Relaxed point defects in RhEr2K3S6 (C2/m)

Each is one defect in a periodic cell, named by the atoms that it adds and removes. Nearby atoms may have rearranged, and its site needn't be the most stable one. Unless it was free, the lattice is the bulk crystal's, which may come from another functional.

S in place of one Er atom (Er7K12Rh4S25, charge -3), loosely relaxed in r2SCAN:
48
Lattice="-5.5864 5.7861 7.2962 -5.5864 -5.7861 7.2962 7.7595 5.7861 7.2956" pbc="T T T"
K -1.097 2.098 3.479
S -0.006 -0.007 5.703
S -3.11 -1.739 5.84
S -3.215 1.725 5.826
S 0.019 3.993 5.85
Rh -2.029 0 7.182
Er 1.115 1.926 7.215
Er 4.456 3.87 7.24
Er -2.308 3.806 7.269
S -1.184 -1.826 8.637
S -5.43 -0.818 8.617
S -4.6 3.834 8.644
S -0.977 5.757 8.635
S -4.533 -4.237 8.705
S -1.112 1.822 8.677
S 2.126 3.987 8.654
S 5.693 5.752 8.714
S -3.686 0.3 8.765
K -3.505 -2.007 10.827
K -0.088 7.801 10.817
K -0.104 -0.098 10.932
K -6.678 3.792 10.875
K -3.264 5.708 10.882
K -6.986 0.017 11.044
K 3.254 2.057 11.013
K 0.044 3.724 10.972
K 3.196 5.733 11.009
K -3.343 2.103 11.083
S 0.675 5.863 13.005
S -9.196 -0.074 13.15
S 1.127 1.595 13.126
S -2.224 7.648 13.09
S -2.458 0.002 13.155
S -5.559 1.742 13.193
S -2.169 3.994 13.165
S 1.157 9.614 13.208
Er -4.493 3.853 14.538
Rh -1.266 5.824 14.538
Rh -4.511 -0.026 14.554
Er -8.007 1.944 14.558
Er -1.011 1.951 14.558
Er 2.099 7.332 14.634
Rh 2.149 11.442 14.58
S -3.456 1.737 15.912
S -0.395 4.064 15.986
S -3.303 5.801 16.002
S -0.248 7.572 15.984
K -2.407 3.718 18.239

S in place of one Er atom (Er7K12Rh4S25, charge -2, atomic moments summing to 0.7 μB), loosely relaxed in r2SCAN:
48
Lattice="-5.5864 5.7861 7.2962 -5.5864 -5.7861 7.2962 7.7595 5.7861 7.2956" pbc="T T T"
K -1.124 2.079 3.515
S -0.024 -0.007 5.723
S -3.109 -1.737 5.844
S -3.24 1.738 5.832
S 0.019 3.992 5.86
Rh -2.06 0.011 7.18
Er 1.102 1.923 7.23
Er -2.301 3.818 7.271
Er 4.432 3.863 7.252
Rh 1.074 5.759 7.262
S -5.38 -0.971 8.54
S -1.191 -1.815 8.64
S -4.602 3.846 8.637
S -0.981 5.763 8.648
S -4.559 -4.232 8.683
S -3.734 0.243 8.743
S -1.142 1.822 8.681
S 2.123 3.987 8.661
S 5.692 5.764 8.701
K -0.081 7.797 10.836
K -3.475 -2.019 10.873
K -0.088 -0.088 10.939
K -6.678 3.793 10.875
K -3.278 5.718 10.887
K -6.933 -0.01 11.013
K 3.264 2.056 11.002
K 0.032 3.732 10.96
K 3.202 5.734 11.002
K -3.338 2.096 11.068
S 0.669 5.846 13.05
S -9.176 -0.045 13.15
S 1.129 1.613 13.139
S -2.228 7.644 13.102
S -2.461 -0.003 13.156
S -5.548 1.742 13.19
S -2.176 3.997 13.161
S 1.166 9.64 13.225
Er -7.951 1.961 14.532
Er -4.486 3.858 14.548
Rh -1.257 5.812 14.541
Er -1.047 1.946 14.557
Er 2.095 7.377 14.6
Rh 2.15 11.511 14.572
S -3.46 1.74 15.922
S -0.393 4.068 15.962
S -3.302 5.803 16.006
S -0.214 7.554 15.979
K -2.397 3.74 18.238

S in place of one Rh atom (Er8K12Rh3S25, charge -1), loosely relaxed in r2SCAN:
48
Lattice="-5.5864 5.7861 7.2962 -5.5864 -5.7861 7.2962 7.7595 5.7861 7.2956" pbc="T T T"
S 0.105 0.004 1.357
K -1.159 1.971 3.644
S 0.174 3.955 5.835
S -3.297 -1.783 5.876
S -0.212 -0.005 5.869
S -3.295 1.771 5.878
Er -2.151 3.9 7.12
Rh -2.269 -0.007 7.261
Er 1.087 1.893 7.307
Er 4.425 3.851 7.28
S -1.256 -1.797 8.634
S -4.309 -0.012 8.642
S -1.251 1.778 8.636
S -0.98 5.785 8.636
S 2.044 3.985 8.667
S -4.36 -3.904 8.792
S -4.335 3.867 8.804
S 5.229 5.791 8.931
K -6.537 -0.009 10.854
K -6.74 3.81 10.932
K -0.149 3.838 10.878
K -0.142 7.733 10.884
K -3.267 -1.941 10.959
K 0.01 -0.009 10.96
K -3.259 1.916 10.958
K 3.283 1.981 10.982
K -3.398 5.779 11.044
K 3.049 5.781 11.011
S -8.775 -0.007 12.941
S -5.412 1.822 13.127
S 0.983 2.003 13.05
S 0.992 9.566 13.061
S -2.445 -0.008 13.186
S -2.222 4.038 13.223
S 0.817 5.785 13.172
S -2.219 7.528 13.223
Er -7.735 1.875 14.407
Er 2.089 3.856 14.486
Er 2.099 7.712 14.495
Rh -4.496 -0.004 14.555
Er -1.168 1.926 14.571
Er -4.499 3.885 14.602
Rh -1.175 5.782 14.616
S -3.545 1.794 15.962
S -0.137 3.988 16.008
S -3.215 5.781 16.034
S -0.135 7.573 16.01
K -2.303 3.793 18.277

S in place of one Rh atom (Er8K12Rh3S25, charge -3), loosely relaxed in r2SCAN:
48
Lattice="-5.5864 5.7861 7.2962 -5.5864 -5.7861 7.2962 7.7595 5.7861 7.2956" pbc="T T T"
K -1.15 1.96 3.603
S -0.214 -0.036 5.837
S -3.298 1.734 5.841
S -3.279 -1.783 5.855
S 0.149 3.921 5.875
Rh -2.253 -0.02 7.246
Er -2.284 3.831 7.214
Er 1.084 1.865 7.29
Er 4.453 3.863 7.343
Rh 1.059 5.757 7.286
S -5.185 -4.471 7.625
S -1.238 -1.796 8.624
S -4.284 -0.011 8.639
S -1.203 1.714 8.649
S -1.03 5.779 8.605
S 2.02 3.937 8.687
S -4.377 3.743 8.835
S 5.29 5.735 8.973
S -4.129 -3.639 9.245
K -6.443 -0.042 10.833
K -0.233 3.94 10.836
K 0.037 -0.063 10.903
K -6.714 3.753 10.875
K -0.197 7.694 10.882
K -3.253 1.904 10.974
K 3.276 1.93 10.993
K -3.441 5.645 11.023
K 3.048 5.741 10.994
K -3.152 -1.774 11.1
S -8.663 -0.141 12.796
S 0.804 2.071 12.818
S 0.954 9.541 13.029
S -5.514 1.773 13.179
S 0.849 5.776 13.198
S -2.222 7.501 13.223
S -2.441 0.02 13.278
S -2.229 3.995 13.259
Er -8.004 1.811 14.476
Er 2.155 3.822 14.549
Er -1.089 1.882 14.634
Er -4.542 3.815 14.588
Rh -1.171 5.761 14.617
Er 2.162 7.769 14.574
S -3.561 1.776 15.983
S -0.126 3.989 16.018
S -3.214 5.737 16.019
S -0.142 7.534 16.016
K -2.322 3.721 18.253

S in place of one Rh atom (Er8K12Rh3S25, charge -2, atomic moments summing to 0.7 μB), loosely relaxed in r2SCAN:
48
Lattice="-5.5864 5.7861 7.2962 -5.5864 -5.7861 7.2962 7.7595 5.7861 7.2956" pbc="T T T"
K -1.205 1.985 3.671
S -3.272 -1.767 5.85
S -0.21 -0.014 5.851
S -3.305 1.74 5.878
S 0.122 3.944 5.895
Rh -2.254 -0.021 7.262
Er 1.096 1.882 7.301
Er -2.277 3.805 7.277
Er 4.472 3.875 7.343
Rh 1.05 5.766 7.291
S -5.042 -4.639 7.366
S -1.245 -1.804 8.644
S -4.287 -0.044 8.646
S -1.038 5.792 8.632
S -1.193 1.707 8.672
S 2.032 3.96 8.689
S -4.379 3.739 8.852
S 5.351 5.785 8.937
S -4.32 -3.713 9.099
K -6.459 -0.027 10.826
K -0.209 3.915 10.842
K 0.013 -0.069 10.93
K -6.708 3.786 10.87
K -0.166 7.693 10.917
K -3.265 1.887 10.971
K 3.281 1.96 10.969
K -3.437 5.677 11.016
K 3.089 5.769 10.978
K -3.215 -1.88 11.068
S -8.671 -0.121 12.834
S 0.817 2.067 12.911
S 0.982 9.551 13.047
S -5.496 1.79 13.172
S -2.221 3.995 13.247
S 0.859 5.768 13.203
S -2.211 7.51 13.231
S -2.459 -0.011 13.254
Er -7.901 1.867 14.455
Er 2.155 3.833 14.511
Er -4.54 3.854 14.59
Rh -1.167 5.754 14.618
Er 2.156 7.764 14.593
Er -1.196 1.882 14.678
S -3.588 1.792 15.996
S -0.113 3.973 16.011
S -3.211 5.747 16.025
S -0.149 7.533 16.019
K -2.322 3.729 18.257

K in place of one S atom (Er8K13Rh4S23, charge +1), loosely relaxed in r2SCAN:
48
Lattice="-5.5864 5.7861 7.2962 -5.5864 -5.7861 7.2962 7.7595 5.7861 7.2956" pbc="T T T"
K -1.113 1.998 3.584
S -3.354 -1.646 5.819
S -3.355 1.642 5.82
S -0.258 -0.001 5.917
S 0.023 4.018 5.953
Er -2.34 3.559 7.089
Rh -2.288 -0.002 7.295
Er 1.095 1.941 7.29
Er 4.334 3.958 7.273
Rh -5.48 5.784 7.381
S -4.421 -3.98 8.709
S -1.225 -1.783 8.717
S -4.333 -0.002 8.692
S -1.227 1.783 8.715
S -4.421 3.977 8.709
S 2.039 4.016 8.71
S 5.722 5.783 8.719
K -0.601 5.788 9.336
K 3.277 5.787 10.825
K 0.193 0 10.885
K 3.337 1.961 10.934
K -6.695 3.783 10.88
K -3.419 -1.926 10.98
K -6.7 -0.002 10.955
K -3.421 1.921 10.981
K -3.675 5.786 11.124
K 0.044 3.359 11.195
K 0.044 8.209 11.197
S -2.044 -0.001 12.88
S 0.841 5.784 13.087
S -5.565 1.763 13.249
S -2.187 3.997 13.17
S -2.188 7.57 13.169
S -9.009 0.001 13.338
S 1.27 1.732 13.304
S 1.27 9.837 13.303
Rh -4.293 -0.003 14.438
Er -7.921 2.224 14.394
Er -1.25 1.825 14.57
Er -4.491 3.842 14.586
Er 2.073 3.89 14.621
Rh -1.173 5.784 14.554
Er 2.074 7.679 14.62
S -3.545 1.769 16.006
S -0.186 3.992 15.968
S -3.191 5.783 15.972
S -0.186 7.576 15.967
K -2.246 3.819 18.231

K in place of one S atom (Er8K13Rh4S23, charge +3), relaxed in r2SCAN:
48
Lattice="-5.5864 5.7861 7.2962 -5.5864 -5.7861 7.2962 7.7595 5.7861 7.2956" pbc="T T T"
K -1.104 1.995 3.586
S -3.374 -1.617 5.799
S -3.376 1.615 5.801
S -0.269 -0.002 5.919
S 0.05 4.045 5.968
Er -2.38 3.512 7.075
Rh -2.295 -0.001 7.296
Er 1.114 1.889 7.289
Er 4.457 3.857 7.343
Rh -5.485 5.784 7.369
S 2.06 4.053 8.626
S -4.415 -3.992 8.687
S -1.224 -1.797 8.704
S -4.322 -0.001 8.709
S -1.225 1.791 8.705
S -4.414 3.988 8.687
S 5.752 5.785 8.729
K -0.785 5.787 9.127
K 3.281 5.786 10.801
K -3.401 -1.975 10.947
K 0.045 -0.002 10.916
K -3.402 1.977 10.949
K -6.689 3.785 10.881
K -6.686 -0.002 10.961
K 3.341 1.923 10.975
K -3.69 5.786 11.131
K 0.1 3.455 11.177
K 0.096 8.117 11.177
S -2.273 -0.001 13.101
S 0.841 5.785 13.128
S -2.167 4.001 13.175
S -2.167 7.569 13.176
S -5.537 1.736 13.266
S 1.232 1.717 13.296
S 1.232 9.852 13.296
S -8.979 -0.002 13.362
Rh -4.238 -0.003 14.331
Er -7.968 2.271 14.371
Er -1.127 1.925 14.638
Er -4.471 3.893 14.585
Er 2.091 3.907 14.63
Rh -1.172 5.784 14.575
Er 2.09 7.662 14.63
S -3.525 1.729 15.921
S -0.167 4.024 16.006
S -3.205 5.784 16.008
S -0.168 7.545 16.007
K -2.245 3.86 18.272

K in place of one S atom (Er8K13Rh4S23, charge +2, atomic moments summing to 0.9 μB), relaxed in r2SCAN:
48
Lattice="-5.5864 5.7861 7.2962 -5.5864 -5.7861 7.2962 7.7595 5.7861 7.2956" pbc="T T T"
K -1.111 1.989 3.583
S -3.383 -1.613 5.799
S -3.384 1.611 5.801
S -0.265 -0.002 5.92
S 0.025 4.035 5.992
Er -2.378 3.497 7.082
Rh -2.296 -0.001 7.295
Er 1.107 1.909 7.299
Er 4.405 3.913 7.297
Rh -5.474 5.784 7.376
S -4.417 -3.985 8.701
S -1.229 -1.782 8.716
S -4.328 -0.002 8.707
S -1.23 1.778 8.716
S -4.417 3.981 8.702
S 2.066 4.022 8.673
S 5.742 5.783 8.72
K -0.75 5.79 9.052
K 3.276 5.787 10.797
K 0.12 -0.001 10.92
K -6.696 3.79 10.879
K -3.412 -1.949 10.977
K -6.686 -0.002 10.964
K -3.414 1.948 10.978
K 3.338 1.935 10.964
K -3.676 5.786 11.131
K 0.076 3.447 11.178
K 0.074 8.126 11.179
S -2.128 -0.001 12.969
S 0.838 5.785 13.124
S -2.18 4 13.179
S -2.18 7.568 13.179
S -5.563 1.747 13.289
S 1.26 1.737 13.298
S 1.261 9.831 13.298
S -8.968 -0.002 13.38
Rh -4.199 -0.002 14.367
Er -7.966 2.287 14.377
Er -1.18 1.869 14.593
Er -4.479 3.874 14.595
Er 2.073 3.9 14.634
Rh -1.177 5.784 14.573
Er 2.072 7.668 14.635
S -3.519 1.761 15.969
S -0.182 4.005 15.993
S -3.201 5.784 16.002
S -0.183 7.563 15.993
K -2.247 3.848 18.26

K in place of one Er atom (Er7K13Rh4S24, charge -2), relaxed in r2SCAN:
48
Lattice="-5.5864 5.7861 7.2962 -5.5864 -5.7861 7.2962 7.7595 5.7861 7.2956" pbc="T T T"
K -1.115 2.011 3.583
S -3.033 -1.753 5.81
S -0.124 0.014 5.841
S -3.245 1.788 5.873
S 0.051 3.993 5.87
Rh -2.174 0.046 7.279
Er 1.084 1.931 7.289
Er -2.251 3.87 7.286
Er 4.424 3.874 7.292
Rh 1.085 5.763 7.29
S -1.233 -1.777 8.662
S -1.186 1.844 8.707
S -4.545 3.962 8.663
S 2.123 3.991 8.707
S -0.955 5.785 8.684
S 5.718 5.767 8.724
S -4.466 -4.192 8.77
S -4.145 0.187 8.784
K -3.433 -1.986 10.875
K -0.124 -0.059 10.907
K -6.688 -0.016 10.883
K -6.611 3.777 10.886
K -0.103 7.852 10.87
K 3.289 2.014 10.996
K -3.314 2.06 11.005
K 0.016 3.797 10.995
K -3.291 5.733 10.97
K 3.27 5.766 10.995
S 1.054 1.593 13.105
S 0.731 5.973 13.086
S -9.129 -0.019 13.151
S -2.46 -0.001 13.19
S -5.515 1.747 13.21
S -2.181 4.007 13.213
S -2.228 7.634 13.17
S 1.134 9.749 13.211
Er -7.903 1.934 14.568
Er -1.096 1.933 14.604
Er -4.501 3.864 14.587
K 2.172 3.881 14.584
Rh -1.24 5.833 14.596
Er 2.171 7.629 14.584
Rh 2.174 11.518 14.585
S -3.485 1.747 15.961
S -3.288 5.801 16.033
S -0.167 7.575 16
S -0.379 4.033 16.064
K -2.386 3.772 18.286

K in place of one Er atom (Er7K13Rh4S24, charge -1, atomic moments summing to 0.8 μB), relaxed in r2SCAN:
48
Lattice="-5.5864 5.7861 7.2962 -5.5864 -5.7861 7.2962 7.7595 5.7861 7.2956" pbc="T T T"
K -1.12 2.008 3.595
S -3.036 -1.736 5.827
S -0.14 0.023 5.854
S -3.257 1.785 5.875
S 0.056 4.003 5.872
Rh -2.209 0.024 7.278
Er -5.582 1.882 7.293
Er 1.084 1.944 7.289
Er -2.243 3.869 7.283
Er 4.416 3.868 7.296
Rh 1.085 5.772 7.29
S -1.24 -1.783 8.662
S -1.19 1.832 8.698
S -4.541 3.97 8.668
S 2.118 4.002 8.706
S -0.952 5.779 8.694
S 5.716 5.768 8.72
S -4.485 -4.201 8.751
S -4.132 0.184 8.763
K -3.432 -1.997 10.879
K -0.117 -0.058 10.907
K -6.684 -0.009 10.893
K -6.614 3.786 10.892
K -0.107 7.85 10.874
K 3.295 2.012 10.987
K -3.312 2.059 11
K 0.013 3.787 10.992
K -3.302 5.734 10.969
K 3.274 5.773 10.981
S 1.065 1.584 13.122
S 0.715 5.97 13.113
S -9.129 -0.016 13.154
S -2.467 -0.011 13.181
S -5.509 1.759 13.202
S -2.172 4.003 13.212
S -2.224 7.614 13.18
S 1.13 9.754 13.207
Er -7.877 1.913 14.572
Er -1.127 1.906 14.594
Er -4.501 3.871 14.585
K 2.173 3.877 14.583
Rh -1.197 5.804 14.597
Rh 2.173 11.53 14.586
S -3.493 1.758 15.969
S -0.378 4.047 16.045
S -3.27 5.809 16.02
S -0.154 7.569 16
K -2.382 3.785 18.281

Er in place of one S atom (Er9K12Rh4S23, charge +1), loosely relaxed in r2SCAN:
48
Lattice="-5.5864 5.7861 7.2962 -5.5864 -5.7861 7.2962 7.7595 5.7861 7.2956" pbc="T T T"
K -1.044 2.164 3.776
S -3.211 1.834 5.898
S 0.153 4.086 5.929
S -0.108 0.147 5.972
S -3.31 -1.804 6.116
Er 4.347 3.913 7.148
Rh -2.221 0.047 7.327
Er -2.203 3.909 7.282
Er 1.132 2.033 7.356
S -4.278 0.02 8.647
S -1.194 -1.736 8.672
S -1.198 1.862 8.681
S 2.152 4.118 8.689
S -0.948 5.83 8.706
S -4.485 4.046 8.759
S 5.767 6.1 8.837
K 0.03 0.148 10.85
K -0.078 7.801 10.805
K -3.317 2.046 10.862
K 3.481 2.161 10.889
K -0.039 3.864 10.878
K 3.381 5.835 10.927
K -3.249 -1.816 10.997
K -6.528 0.049 10.974
K -3.349 5.851 10.978
K -6.63 3.923 11.478
S 1.056 9.675 12.802
S 0.823 5.939 13.049
S -8.906 0.144 13.141
S 1.157 2.042 13.093
S -2.188 4.051 13.127
S -2.418 0.145 13.18
S -5.3 1.874 13.185
S -2.194 7.598 13.178
Er 1.98 4.182 14.439
Er -7.465 1.95 14.477
Rh -1.144 5.864 14.547
Er 2.185 7.784 14.526
Rh -4.434 0.102 14.601
Er -1.153 2.052 14.581
Er -4.333 4.047 14.649
S -3.435 1.887 15.993
S -0.078 4.039 16.02
S 0.071 7.376 16.038
S -3.111 5.916 16.054
Rh 0.725 9.579 16.092
K -2.169 3.859 18.211
Er -3.539 5.654 21.62

Er in place of one S atom (Er9K12Rh4S23, charge +3, atomic moments summing to 1.7 μB), loosely relaxed in r2SCAN:
48
Lattice="-5.5864 5.7861 7.2962 -5.5864 -5.7861 7.2962 7.7595 5.7861 7.2956" pbc="T T T"
K -0.969 2.138 3.667
S -3.066 1.846 5.821
S -0.137 0.107 5.947
S 0.195 4.093 5.91
S -3.305 -1.784 6.07
Er -5.238 1.824 7.18
Er 4.113 4.029 7.189
Rh -2.207 0.044 7.313
Er -2.086 3.962 7.251
Er 1.09 1.981 7.362
S -1.197 -1.722 8.679
S -4.246 -0.062 8.704
S -1.217 1.854 8.683
S -4.445 4.065 8.713
S 2.043 4.123 8.737
S -0.946 5.89 8.717
S 5.719 5.928 8.764
K -6.535 0.08 10.941
K 0 0.088 10.908
K -3.309 2.087 10.865
K 3.35 2.171 10.949
K -0.093 3.904 10.913
K 3.35 5.843 10.939
K -0.052 7.854 10.894
K -3.241 -1.869 11
K -3.326 5.851 11.013
K -6.679 3.944 11.311
S -8.861 0.159 13.095
S -2.467 0.198 13.139
S 1.105 2.044 13.099
S 0.872 5.968 13.126
S -5.305 1.907 13.16
S -2.159 4.096 13.191
S -2.191 7.608 13.233
S 1.048 9.622 13.178
Er 1.996 4.135 14.44
Er -7.462 1.997 14.456
Rh -4.455 0.126 14.601
Er -1.199 2.065 14.601
Rh -1.122 5.868 14.6
Er -4.365 4.025 14.658
Rh 0.891 9.381 15.73
S -3.451 1.884 16.019
S -0.083 4.055 16.036
S -0.17 7.452 16.024
S -3.129 5.898 16.069
K -2.224 3.857 18.247
Er -3.413 5.793 21.599

Er in place of one S atom (Er9K12Rh4S23, charge +5), relaxed in r2SCAN:
48
Lattice="-5.5864 5.7861 7.2962 -5.5864 -5.7861 7.2962 7.7595 5.7861 7.2956" pbc="T T T"
K -1.32 1.979 3.614
S -3.419 -1.637 5.885
S -0.376 -0.002 5.911
S -3.42 1.632 5.886
S -0.178 3.844 5.852
Er 4.409 3.357 7.092
Er -2.478 3.571 7.186
Er 0.921 1.84 7.305
Rh 7.705 5.785 7.309
Rh -2.347 -0.002 7.353
Rh 3.799 5.786 8.36
S 5.895 5.785 8.507
S -4.642 -3.984 8.67
S -4.643 3.98 8.671
S 2.166 4.01 8.74
S -1.317 -1.797 8.77
S -4.358 -0.002 8.798
S -1.319 1.792 8.77
K -6.902 3.805 10.91
K -0.139 3.76 10.939
K -3.822 5.785 10.937
K -0.136 7.81 10.941
K -3.486 -2.028 10.954
K -6.804 0 11.004
K 0.028 -0.002 10.958
K 3.264 1.912 11
K -3.485 2.019 10.954
K 2.817 5.784 11.239
S -5.763 1.94 13.147
S -2.42 4.171 13.063
S -2.421 7.397 13.064
S 1.14 1.855 13.224
S 0.672 5.783 13.227
S 1.139 9.714 13.224
S -2.127 0 13.293
S -9.086 -0.002 13.358
Er -4.51 -0.001 14.328
Er -1.176 2.427 14.387
Er -8.062 2.211 14.482
Er -4.663 3.943 14.601
Rh -1.331 5.784 14.576
Er 2.084 3.957 14.667
Er 2.082 7.61 14.669
S -3.42 1.773 16.037
S -0.234 4.125 16.035
S -3.343 5.784 16.007
S -0.235 7.444 16.035
K -2.321 3.872 18.296

Er in place of one S atom (Er9K12Rh4S23, charge -1), loosely relaxed in r2SCAN:
48
Lattice="-5.5864 5.7861 7.2962 -5.5864 -5.7861 7.2962 7.7595 5.7861 7.2956" pbc="T T T"
K -1.134 2.102 3.785
S -0.202 0.074 5.924
S 0.044 4.06 5.941
S -3.255 -1.721 6.023
S -3.288 1.827 5.997
Er -5.581 -1.655 7.337
Er -5.611 2.134 7.348
Er -2.324 3.939 7.327
Rh -2.227 0.073 7.359
Er 1.029 2.017 7.356
Er 4.336 3.899 7.38
Er -5.439 -5.446 7.67
S -1.142 -1.691 8.804
S -4.277 0.127 8.768
S -1.219 1.853 8.756
S 2.038 4.059 8.779
S -1.037 5.822 8.773
S 5.539 5.873 8.904
S -4.469 3.99 9.052
K -0.172 7.683 10.908
K -3.326 -1.87 10.997
K -6.587 0.092 10.965
K 0.095 0.1 11.039
K -3.27 2.013 11.038
K 3.287 2.028 11.043
K -6.77 3.834 11.046
K -0.086 3.872 10.999
K 3.209 5.839 11.051
K -3.365 5.902 11.09
S 0.764 9.472 13.008
Rh 2.839 10.363 13.143
S -2.399 0.072 13.239
S -8.759 0.263 13.174
S -5.433 1.917 13.209
S 0.891 5.896 13.233
S 1.123 2.051 13.263
S -2.164 4.087 13.269
S -2.258 7.643 13.275
Rh -4.547 0.067 14.64
Er -1.171 1.996 14.629
Er -4.458 4.008 14.643
Er -7.596 2.042 14.654
Rh -1.132 5.864 14.675
S -3.539 1.814 15.987
S -0.029 4.038 16.074
S -3.183 5.887 16.054
S -0.144 7.655 16.091
K -2.281 3.633 17.898

Er in place of one S atom (Er9K12Rh4S23, charge +2, atomic moments summing to 0.9 μB), loosely relaxed in r2SCAN:
48
Lattice="-5.5864 5.7861 7.2962 -5.5864 -5.7861 7.2962 7.7595 5.7861 7.2956" pbc="T T T"
K -1.034 2.135 3.732
S -3.187 1.844 5.874
S 0.168 4.094 5.908
S -0.118 0.158 5.996
S -3.318 -1.805 6.123
Er 4.357 3.931 7.164
Rh -2.229 0.058 7.322
Er -2.156 3.919 7.253
Er 1.141 2.047 7.362
S -1.206 -1.729 8.665
S -4.304 0.031 8.651
S -1.207 1.868 8.671
S -4.466 4.078 8.731
S 2.169 4.123 8.697
S -0.938 5.831 8.703
S 5.752 5.962 8.79
K -0.002 0.141 10.846
K -0.084 7.809 10.81
K -6.545 0.086 10.944
K -3.318 2.058 10.86
K -0.046 3.866 10.874
K 3.367 5.838 10.944
K -3.259 -1.81 10.98
K 3.379 2.168 10.962
K -3.342 5.846 11
K -6.654 3.946 11.521
S 1.062 9.679 12.822
S -8.887 0.149 13.115
S 1.12 2.034 13.109
S 0.833 5.942 13.06
S -2.415 0.135 13.175
S -5.285 1.88 13.189
S -2.154 4.083 13.177
S -2.181 7.607 13.188
Er 1.988 4.164 14.435
Er -7.458 1.946 14.477
Er 2.245 7.743 14.454
Rh -4.424 0.101 14.601
Er -1.177 2.031 14.599
Rh -1.123 5.871 14.557
Er -4.346 4.042 14.668
S -3.439 1.876 16.008
S -0.079 4.056 16.012
S -3.112 5.917 16.054
S -0.14 7.458 16.072
Rh 0.899 9.441 16.118
K -2.174 3.862 18.198
Er -3.493 5.676 21.569

Er in place of one S atom (Er9K12Rh4S23, charge +4, atomic moments summing to 0.9 μB), relaxed in r2SCAN:
48
Lattice="-5.5864 5.7861 7.2962 -5.5864 -5.7861 7.2962 7.7595 5.7861 7.2956" pbc="T T T"
K -1.313 1.967 3.597
S -0.173 3.845 5.844
S -3.431 -1.637 5.865
S -0.372 -0.002 5.907
S -3.431 1.635 5.866
Er 4.42 3.403 7.139
Er -2.476 3.569 7.169
Rh -2.362 -0.002 7.339
Er 0.932 1.85 7.311
Rh 3.738 5.776 8.329
S 5.881 5.793 8.534
S -4.618 -3.984 8.669
S 2.1 3.938 8.748
S -4.62 3.98 8.669
S -1.327 -1.782 8.757
S -4.369 -0.002 8.791
S -1.328 1.779 8.757
K -6.899 3.819 10.89
K -3.481 -2.024 10.959
K -6.79 0 11.005
K 0.027 -0.002 10.962
K 3.262 1.911 10.994
K -3.48 2.016 10.958
K -0.141 3.727 10.963
K -3.807 5.783 10.955
K -0.14 7.844 10.965
K 2.809 5.786 11.197
S -5.758 1.941 13.138
S -2.397 4.147 13.084
S -2.399 7.418 13.083
S 1.143 1.843 13.227
S 0.684 5.784 13.224
S 1.144 9.726 13.229
S -9.05 -0.001 13.334
S -2.162 -0.004 13.266
Er -4.51 0 14.359
Er -1.168 2.375 14.438
Er -8.061 2.215 14.465
Rh 2.155 -0.001 14.589
Er -4.651 3.933 14.609
Rh -1.319 5.783 14.584
Er 2.08 3.943 14.662
Er 2.08 7.624 14.663
S -3.484 1.848 16.046
S -0.222 4.124 16.043
S -3.336 5.786 16.014
S -0.223 7.443 16.043
K -2.325 3.871 18.289

Er in place of one K atom (Er9K11Rh4S24, charge +2), loosely relaxed in r2SCAN:
48
Lattice="-5.5864 5.7861 7.2962 -5.5864 -5.7861 7.2962 7.7595 5.7861 7.2956" pbc="T T T"
K -1.127 1.902 3.646
S 0.053 4.064 5.634
S -3.316 -1.741 5.929
S -0.283 -0.001 5.93
S -3.317 1.739 5.931
Er -2.259 3.878 7.186
Rh -2.238 -0.001 7.306
Er 1.091 1.929 7.263
Er 4.402 3.843 7.322
Rh 7.673 5.785 7.321
Er -5.572 -1.907 7.382
Er -5.573 1.904 7.383
S -4.533 -4.057 8.639
S -1.217 -1.823 8.616
S -1.218 1.821 8.615
S -4.531 4.056 8.637
S 2.043 4.059 8.609
S -0.972 5.785 8.576
S 5.751 5.785 8.679
S -4.529 -0.002 9.041
K -3.221 -2.074 10.935
K -0.049 -0.002 10.937
K -3.22 2.071 10.936
K 3.143 2.061 10.94
K -0.045 3.85 10.938
K -6.709 3.881 10.939
K -3.325 5.786 10.909
K -0.044 7.719 10.939
Er -6.692 0.001 10.964
K 3.227 5.787 10.97
S -8.784 -0.001 12.742
S -5.533 1.723 12.932
S -2.406 -0.002 13.186
S 1.116 1.808 13.267
S -2.134 4.063 13.271
S 0.885 5.786 13.293
S -2.133 7.506 13.272
S 1.117 9.762 13.268
Rh -4.521 -0.001 14.45
Er -7.847 1.906 14.482
Er -1.184 1.941 14.617
Er -4.495 3.855 14.56
Rh -1.14 5.784 14.725
S -3.543 1.725 15.904
S -3.262 5.786 15.991
S -0.108 4.073 16.24
S -0.11 7.496 16.239
K -2.444 3.723 18.235

Er in place of one K atom (Er9K11Rh4S24, charge +1, atomic moments summing to 0.9 μB), loosely relaxed in r2SCAN:
48
Lattice="-5.5864 5.7861 7.2962 -5.5864 -5.7861 7.2962 7.7595 5.7861 7.2956" pbc="T T T"
K -1.121 1.897 3.638
S 0.086 4.047 5.632
S -3.32 -1.749 5.917
S -0.277 0 5.926
S -3.321 1.747 5.918
Er -2.263 3.892 7.153
Rh -2.24 -0.001 7.293
Er 1.104 1.937 7.252
Er -5.575 -1.942 7.366
Er -5.575 1.938 7.366
Er 4.432 3.898 7.377
Rh 7.558 5.784 7.417
S -4.52 -4.055 8.641
S -1.219 -1.826 8.593
S -1.219 1.824 8.592
S 2.003 4.038 8.612
S -4.519 4.053 8.64
S -0.981 5.784 8.561
S 5.447 5.785 8.914
S -4.486 -0.002 8.999
K -3.199 -2.08 10.922
Er -6.613 -0.002 10.886
K -0.04 0 10.929
K -3.199 2.077 10.923
K 3.168 2.051 10.946
K -6.705 3.888 10.932
K -3.337 5.787 10.922
K -0.05 3.841 10.957
K 3.149 5.785 10.983
K -0.049 7.725 10.956
S -8.604 0 12.611
S -5.501 1.739 12.928
S -2.396 -0.001 13.188
S 1.091 1.811 13.261
S -2.124 4.052 13.288
S 0.89 5.785 13.297
S -2.123 7.519 13.288
S 1.092 9.756 13.261
Rh -4.523 -0.001 14.446
Er -7.849 1.893 14.45
Er -4.482 3.849 14.549
Er -1.156 1.887 14.674
Rh -1.13 5.785 14.723
S -3.585 1.748 15.908
S -3.258 5.787 15.995
S -0.085 4.067 16.23
S -0.085 7.502 16.23
K -2.419 3.733 18.24
